Relaxed structures: Sr2ZnO3

In Sr2ZnO3, one O atom in 24 (site 1 of 3) was replaced by P, S or Br. All runs used one cell of 48 atoms, in which the atoms and the lattice relaxed.

Sr2ZnO3 (Pnma), relaxed in PBEsol:
{"group": "Pnma", "cell": {"a": 7.183, "b": 3.462, "c": 13.812}, "sites": [["O", "4c", 0.0233, 0.75, 0.4005], ["O", "4c", 0.1361, 0.25, 0.0709], ["O", "4c", 0.1648, 0.75, 0.767], ["Sr", "4c", 0.0921, 0.75, 0.2179], ["Sr", "4c", 0.2182, 0.75, 0.951], ["Zn", "4c", 0.1112, 0.75, 0.624]]}

Sr2ZnO3 (Pnma), relaxed in r2SCAN+D4:
{"group": "Pnma", "cell": {"a": 7.206, "b": 3.476, "c": 13.869}, "sites": [["O", "4c", 0.0204, 0.75, 0.4002], ["O", "4c", 0.1367, 0.25, 0.0711], ["O", "4c", 0.1654, 0.75, 0.7667], ["Sr", "4c", 0.0914, 0.75, 0.2173], ["Sr", "4c", 0.2191, 0.75, 0.9511], ["Zn", "4c", 0.1117, 0.75, 0.6244]]}

P substituting for O (site 1 of 3) in Sr2ZnO3 (Pnma), 1 in 24, spin-polarized, relaxed in r2SCAN:
48
Lattice="0 -7.0564 0 7.3076 0 -0.0042 -0.0085 3.5282 13.951" pbc="T T T"
Sr 1.493 -2.646 0.73
Sr 1.641 -6.174 0.75
O 6.337 -2.646 1.013
O 6.313 -6.174 1.101
O 3.492 -4.43 1.478
O 3.492 -0.862 1.478
Zn 4.473 -2.646 1.676
Zn 4.472 -6.174 1.792
Sr 6.615 -4.408 3.073
Sr 6.615 -0.884 3.073
O 1.202 -6.174 3.282
O 1.184 -2.646 3.273
O 4.849 -2.646 3.708
O 4.847 0.882 3.768
Sr 2.974 -4.4 3.951
Sr 2.974 -0.892 3.951
Zn 0.81 -2.646 5.244
Zn 0.82 0.882 5.243
O 7.172 -4.41 5.584
O 7.172 -0.883 5.584
O 2.635 -2.646 5.986
O 2.632 0.882 6.003
Sr 5.255 -2.646 6.29
Sr 5.253 0.882 6.269
Sr 2.03 -4.405 7.625
Sr 2.03 -0.888 7.625
O 4.658 -4.424 7.934
O 4.658 -0.869 7.934
O 0.099 -2.646 8.31
O 0.132 0.882 8.353
Zn 6.49 -4.416 8.665
Zn 6.49 -0.877 8.665
Sr 4.332 0.882 9.866
Sr 4.335 -2.646 9.988
O 2.417 -4.371 10.177
O 2.417 -0.922 10.177
O 6.115 -0.88 10.634
O 6.115 2.644 10.634
Sr 0.628 -2.646 10.817
Sr 0.68 0.882 10.897
Zn 2.766 -1.025 12.174
Zn 2.766 2.79 12.174
O 3.838 -2.646 12.508
P 3.806 0.882 12.765
O 0.963 -0.986 12.967
O 0.963 2.75 12.967
Sr 5.864 -1.002 13.284
Sr 5.864 2.766 13.284

P substituting for O (site 1 of 3) in Sr2ZnO3 (Pnma), 1 in 24, spin-polarized, relaxed in PBEsol:
48
Lattice="0 -7.0075 0 7.2747 0 -0.0092 -0.0181 3.5038 13.813" pbc="T T T"
Sr 1.476 -2.628 0.718
Sr 1.606 -6.132 0.753
O 6.314 -2.628 0.989
O 6.282 -6.132 1.079
O 3.432 -4.406 1.452
O 3.432 -0.849 1.452
Zn 4.435 -2.628 1.612
Zn 4.437 -6.132 1.749
Sr 6.567 -4.376 3.036
Sr 6.567 -0.88 3.036
O 1.18 -6.132 3.245
O 1.165 -2.628 3.236
O 4.808 -2.628 3.646
O 4.81 0.876 3.727
Sr 2.944 -4.369 3.902
Sr 2.944 -0.887 3.902
Zn 0.793 -2.628 5.206
Zn 0.799 0.876 5.204
O 7.103 -4.378 5.533
O 7.103 -0.878 5.533
O 2.626 -2.628 5.927
O 2.618 0.876 5.945
Sr 5.214 -2.628 6.214
Sr 5.21 0.876 6.199
Sr 2.032 -4.375 7.558
Sr 2.032 -0.88 7.558
O 4.629 -4.392 7.852
O 4.629 -0.864 7.852
O 0.124 -2.628 8.221
O 0.161 0.876 8.265
Zn 6.466 -4.387 8.564
Zn 6.466 -0.869 8.564
Sr 4.323 0.876 9.797
Sr 4.323 -2.628 9.89
O 2.417 -4.344 10.078
O 2.417 -0.912 10.078
O 6.092 -0.872 10.533
O 6.092 2.624 10.533
Sr 0.637 -2.628 10.709
Sr 0.691 0.876 10.789
Zn 2.765 -1.018 12.073
Zn 2.765 2.77 12.073
O 3.857 -2.628 12.386
P 3.793 0.876 12.697
O 0.951 -0.983 12.835
O 0.951 2.735 12.835
Sr 5.84 -0.995 13.127
Sr 5.84 2.747 13.127

P substituting for O (site 1 of 3) in Sr2ZnO3 (Pnma), 1 in 24, spin-polarized, relaxed in r2SCAN+D4:
48
Lattice="0 -7.0371 0 7.2917 0 -0.0042 -0.0084 3.5185 13.902" pbc="T T T"
Sr 1.49 -2.639 0.729
Sr 1.633 -6.157 0.752
O 6.324 -2.639 1.009
O 6.301 -6.157 1.098
O 3.478 -4.419 1.469
O 3.478 -0.859 1.469
Zn 4.461 -2.639 1.669
Zn 4.459 -6.157 1.781
Sr 6.6 -4.396 3.059
Sr 6.6 -0.882 3.059
O 1.198 -6.157 3.271
O 1.181 -2.639 3.262
O 4.836 -2.639 3.692
O 4.835 0.88 3.754
Sr 2.965 -4.389 3.939
Sr 2.965 -0.889 3.939
Zn 0.805 -2.639 5.232
Zn 0.814 0.88 5.231
O 7.151 -4.398 5.568
O 7.151 -0.88 5.568
O 2.632 -2.639 5.964
O 2.628 0.88 5.982
Sr 5.237 0.88 6.244
Sr 5.238 -2.639 6.261
Sr 2.03 -4.392 7.604
Sr 2.03 -0.885 7.604
O 4.646 -4.41 7.906
O 4.646 -0.868 7.906
O 0.104 -2.639 8.279
O 0.138 0.88 8.321
Zn 6.479 -4.404 8.63
Zn 6.479 -0.874 8.63
Sr 4.324 0.88 9.833
Sr 4.328 -2.639 9.949
O 2.414 -4.358 10.141
O 2.414 -0.92 10.141
O 6.102 -0.876 10.598
O 6.102 2.636 10.598
Sr 0.628 -2.639 10.781
Sr 0.681 0.88 10.863
Zn 2.764 -1.024 12.134
Zn 2.764 2.783 12.134
O 3.839 -2.639 12.468
P 3.8 0.88 12.725
O 0.962 -0.983 12.919
O 0.962 2.743 12.919
Sr 5.852 -1.001 13.232
Sr 5.852 2.76 13.232

S substituting for O (site 1 of 3) in Sr2ZnO3 (Pnma), 1 in 24, relaxed in r2SCAN:
48
Lattice="0 -7.0455 0 7.274 0 -0.0019 -0.0036 3.5228 13.9991" pbc="T T T"
Sr 1.542 -2.642 0.729
Sr 1.627 -6.165 0.765
O 6.295 -2.642 1.001
O 6.287 -6.165 1.082
O 3.481 -4.431 1.499
O 3.481 -0.853 1.499
Zn 4.452 -2.642 1.719
Zn 4.455 -6.165 1.812
Sr 6.593 -4.4 3.085
Sr 6.593 -0.884 3.085
O 1.194 -6.165 3.298
O 1.185 -2.642 3.288
O 4.838 -2.642 3.734
O 4.845 0.881 3.788
Sr 2.967 -4.397 3.97
Sr 2.967 -0.887 3.97
Zn 0.813 -2.642 5.259
Zn 0.816 0.881 5.261
O 7.143 -4.402 5.607
O 7.143 -0.882 5.607
O 2.632 -2.642 6.007
O 2.627 0.881 6.021
Sr 5.237 -2.642 6.311
Sr 5.228 0.881 6.296
Sr 2.027 -4.398 7.649
Sr 2.027 -0.886 7.649
O 4.634 -4.411 7.964
O 4.634 -0.873 7.964
O 0.101 -2.642 8.344
O 0.143 0.881 8.383
Zn 6.46 -4.415 8.696
Zn 6.46 -0.869 8.696
Sr 4.31 0.881 9.927
Sr 4.32 -2.642 9.996
O 2.408 -4.36 10.217
O 2.408 -0.925 10.217
O 6.087 -0.873 10.67
O 6.087 2.635 10.67
Sr 0.598 -2.642 10.845
Sr 0.677 0.881 10.929
Zn 2.744 -1.063 12.19
Zn 2.744 2.824 12.19
O 3.851 -2.642 12.554
S 3.756 0.881 12.769
O 0.975 -0.962 13.013
O 0.975 2.723 13.013
Sr 5.813 -0.969 13.347
Sr 5.813 2.731 13.347

S substituting for O (site 1 of 3) in Sr2ZnO3 (Pnma), 1 in 24, relaxed in PBEsol:
48
Lattice="0 -6.9975 0 7.2342 0 -0.0031 -0.006 3.4987 13.8817" pbc="T T T"
Sr 1.529 -2.624 0.722
Sr 1.603 -6.123 0.765
O 6.267 -2.624 0.984
O 6.256 -6.123 1.066
O 3.43 -4.402 1.476
O 3.43 -0.846 1.476
Zn 4.419 -2.624 1.683
Zn 4.42 -6.123 1.781
Sr 6.548 -4.37 3.06
Sr 6.548 -0.879 3.06
O 1.18 -6.123 3.266
O 1.172 -2.624 3.255
O 4.805 -2.624 3.702
O 4.811 0.875 3.757
Sr 2.942 -4.367 3.929
Sr 2.942 -0.881 3.929
Zn 0.801 -2.624 5.226
Zn 0.803 0.875 5.228
O 7.075 -4.372 5.568
O 7.075 -0.876 5.568
O 2.623 -2.624 5.96
O 2.618 0.875 5.973
Sr 5.187 0.875 6.238
Sr 5.198 -2.624 6.252
Sr 2.025 -4.368 7.59
Sr 2.025 -0.88 7.59
O 4.602 -4.381 7.896
O 4.602 -0.867 7.896
O 0.124 -2.624 8.268
O 0.17 0.875 8.309
Zn 6.43 -4.387 8.614
Zn 6.43 -0.861 8.614
Sr 4.303 -2.624 9.915
Sr 4.292 0.875 9.857
O 2.402 -4.331 10.127
O 2.402 -0.917 10.127
O 6.056 -0.864 10.589
O 6.056 2.614 10.589
Sr 0.603 -2.624 10.75
Sr 0.684 0.875 10.835
Zn 2.738 -1.056 12.098
Zn 2.738 2.806 12.098
O 3.861 -2.624 12.451
S 3.744 0.875 12.686
O 0.965 -0.956 12.906
O 0.965 2.705 12.906
Sr 5.789 -0.961 13.224
Sr 5.789 2.711 13.224

S substituting for O (site 1 of 3) in Sr2ZnO3 (Pnma), 1 in 24, relaxed in r2SCAN+D4:
48
Lattice="0 -7.0251 0 7.2575 0 -0.0023 -0.0045 3.5126 13.9484" pbc="T T T"
Sr 1.537 -2.634 0.729
Sr 1.618 -6.147 0.766
O 6.282 -2.634 0.996
O 6.274 -6.147 1.077
O 3.466 -4.418 1.49
O 3.466 -0.85 1.49
Zn 4.438 -2.634 1.706
Zn 4.441 -6.147 1.799
Sr 6.576 -4.387 3.07
Sr 6.576 -0.882 3.07
O 1.19 -6.147 3.286
O 1.181 -2.634 3.275
O 4.826 -2.634 3.72
O 4.832 0.878 3.773
Sr 2.958 -4.384 3.957
Sr 2.958 -0.885 3.957
Zn 0.807 -2.634 5.245
Zn 0.811 0.878 5.247
O 7.12 -4.39 5.591
O 7.12 -0.879 5.591
O 2.627 -2.634 5.986
O 2.623 0.878 5.999
Sr 5.221 -2.634 6.283
Sr 5.212 0.878 6.27
Sr 2.025 -4.385 7.626
Sr 2.025 -0.884 7.626
O 4.622 -4.398 7.936
O 4.622 -0.871 7.936
O 0.105 -2.634 8.312
O 0.148 0.878 8.351
Zn 6.448 -4.403 8.661
Zn 6.448 -0.866 8.661
Sr 4.3 0.878 9.891
Sr 4.312 -2.634 9.957
O 2.403 -4.347 10.179
O 2.403 -0.922 10.179
O 6.072 -0.87 10.634
O 6.072 2.626 10.634
Sr 0.598 -2.634 10.809
Sr 0.678 0.878 10.894
Zn 2.741 -1.061 12.149
Zn 2.741 2.817 12.149
O 3.851 -2.634 12.511
S 3.749 0.878 12.728
O 0.972 -0.96 12.964
O 0.972 2.716 12.964
Sr 5.801 -0.967 13.292
Sr 5.801 2.724 13.292

Br substituting for O (site 1 of 3) in Sr2ZnO3 (Pnma), 1 in 24, relaxed in r2SCAN:
48
Lattice="0 -7.0597 0 7.3211 0 -0.0099 -0.019 3.5299 14.1062" pbc="T T T"
Sr 1.589 -6.177 0.843
Sr 1.51 -2.647 0.81
O 6.28 -2.647 1.043
O 6.335 -6.177 1.113
O 3.477 -4.424 1.522
O 3.477 -0.871 1.522
Zn 4.47 -6.177 1.801
Zn 4.461 -2.647 1.808
Sr 6.606 -4.413 3.137
Sr 6.606 -0.881 3.137
O 1.176 -6.177 3.35
O 1.16 -2.647 3.338
O 4.845 -2.647 3.798
O 4.842 0.882 3.794
Sr 2.958 -4.409 4.008
Sr 2.958 -0.886 4.008
Zn 0.796 -2.647 5.316
Zn 0.8 0.882 5.321
O 7.162 -4.414 5.638
O 7.162 -0.881 5.638
O 2.625 -2.647 6.052
O 2.628 0.882 6.054
Sr 5.235 0.882 6.306
Sr 5.261 -2.647 6.36
Sr 2.04 -4.411 7.694
Sr 2.04 -0.884 7.694
O 4.661 -4.437 7.998
O 4.661 -0.858 7.998
O 0.077 -2.647 8.359
O 0.172 0.882 8.394
Zn 6.502 -4.46 8.706
Zn 6.502 -0.834 8.706
Sr 4.338 0.882 9.927
Sr 4.379 -2.647 10.048
O 2.443 -4.387 10.303
O 2.443 -0.908 10.303
O 6.143 -0.825 10.688
O 6.143 2.59 10.688
Sr 0.505 -2.647 10.798
Sr 0.72 0.882 11.019
Zn 2.662 -3.918 12.263
Zn 2.662 -1.377 12.263
O 4.227 -2.647 12.61
Br 3.718 0.882 12.839
O 0.99 -0.881 13.18
O 0.99 2.646 13.18
Sr 5.909 -0.976 13.469
Sr 5.909 2.74 13.469

Br substituting for O (site 1 of 3) in Sr2ZnO3 (Pnma), 1 in 24, relaxed in PBEsol:
48
Lattice="0 -7.0305 0 7.272 0 -0.0002 -0.0004 3.5153 14.0045" pbc="T T T"
Sr 1.595 -6.152 0.845
Sr 1.503 -2.636 0.81
O 6.256 -2.636 1.001
O 6.309 -6.152 1.097
O 3.439 -4.402 1.495
O 3.439 -0.871 1.495
Zn 4.443 -6.152 1.785
Zn 4.439 -2.636 1.789
Sr 6.569 -4.398 3.131
Sr 6.569 -0.875 3.131
O 1.176 -6.152 3.316
O 1.156 -2.636 3.3
O 4.827 -2.636 3.773
O 4.815 0.879 3.773
Sr 2.942 -4.39 3.972
Sr 2.942 -0.883 3.972
Zn 0.791 -2.636 5.286
Zn 0.796 0.879 5.291
O 7.094 -4.397 5.616
O 7.094 -0.876 5.616
O 2.628 -2.636 6.007
O 2.628 0.879 6.014
Sr 5.224 -2.636 6.316
Sr 5.195 0.879 6.265
Sr 2.045 -4.392 7.635
Sr 2.045 -0.881 7.635
O 4.628 -4.418 7.958
O 4.628 -0.855 7.958
O 0.117 -2.636 8.31
O 0.213 0.879 8.366
Zn 6.476 -4.436 8.647
Zn 6.476 -0.837 8.647
Sr 4.327 0.879 9.865
Sr 4.363 -2.636 9.975
O 2.44 -4.357 10.238
O 2.44 -0.916 10.238
Sr 0.53 -2.636 10.723
O 6.104 -0.834 10.652
O 6.104 2.592 10.652
Sr 0.709 0.879 10.917
Zn 2.68 -3.967 12.179
Zn 2.68 -1.305 12.179
O 4.106 -2.636 12.543
Br 3.733 0.879 12.774
O 1.008 -0.913 13.077
O 1.008 2.671 13.077
Sr 5.895 -0.978 13.382
Sr 5.895 2.736 13.382

Br substituting for O (site 1 of 3) in Sr2ZnO3 (Pnma), 1 in 24, relaxed in r2SCAN+D4:
48
Lattice="0 -7.0361 0 7.3074 0 -0.0109 -0.0211 3.518 14.0469" pbc="T T T"
Sr 1.579 -6.157 0.84
Sr 1.504 -2.639 0.809
O 6.267 -2.639 1.038
O 6.323 -6.157 1.105
O 3.462 -4.409 1.509
O 3.462 -0.868 1.509
Zn 4.456 -6.157 1.782
Zn 4.447 -2.639 1.794
Sr 6.59 -4.399 3.119
Sr 6.59 -0.878 3.119
O 1.169 -6.157 3.337
O 1.155 -2.639 3.325
O 4.832 -2.639 3.781
O 4.829 0.88 3.775
Sr 2.948 -4.395 3.993
Sr 2.948 -0.882 3.993
Zn 0.79 -2.639 5.301
Zn 0.793 0.88 5.306
O 7.14 -4.399 5.619
O 7.14 -0.878 5.619
O 2.62 -2.639 6.027
O 2.624 0.88 6.029
Sr 5.245 -2.639 6.327
Sr 5.22 0.88 6.275
Sr 2.04 -4.396 7.669
Sr 2.04 -0.881 7.669
O 4.651 -4.421 7.965
O 4.651 -0.857 7.965
O 0.083 -2.639 8.324
O 0.177 0.88 8.357
Zn 6.494 -4.445 8.666
Zn 6.494 -0.832 8.666
Sr 4.331 0.88 9.886
Sr 4.373 -2.639 10.001
O 2.44 -4.373 10.257
O 2.44 -0.904 10.257
O 6.131 -0.821 10.647
O 6.131 2.58 10.647
Sr 0.505 -2.639 10.762
Sr 0.723 0.88 10.977
Zn 2.662 -3.902 12.214
Zn 2.662 -1.375 12.214
O 4.233 -2.639 12.559
Br 3.707 0.88 12.788
O 0.986 -0.877 13.121
O 0.986 2.636 13.121
Sr 5.899 -0.97 13.401
Sr 5.899 2.729 13.401
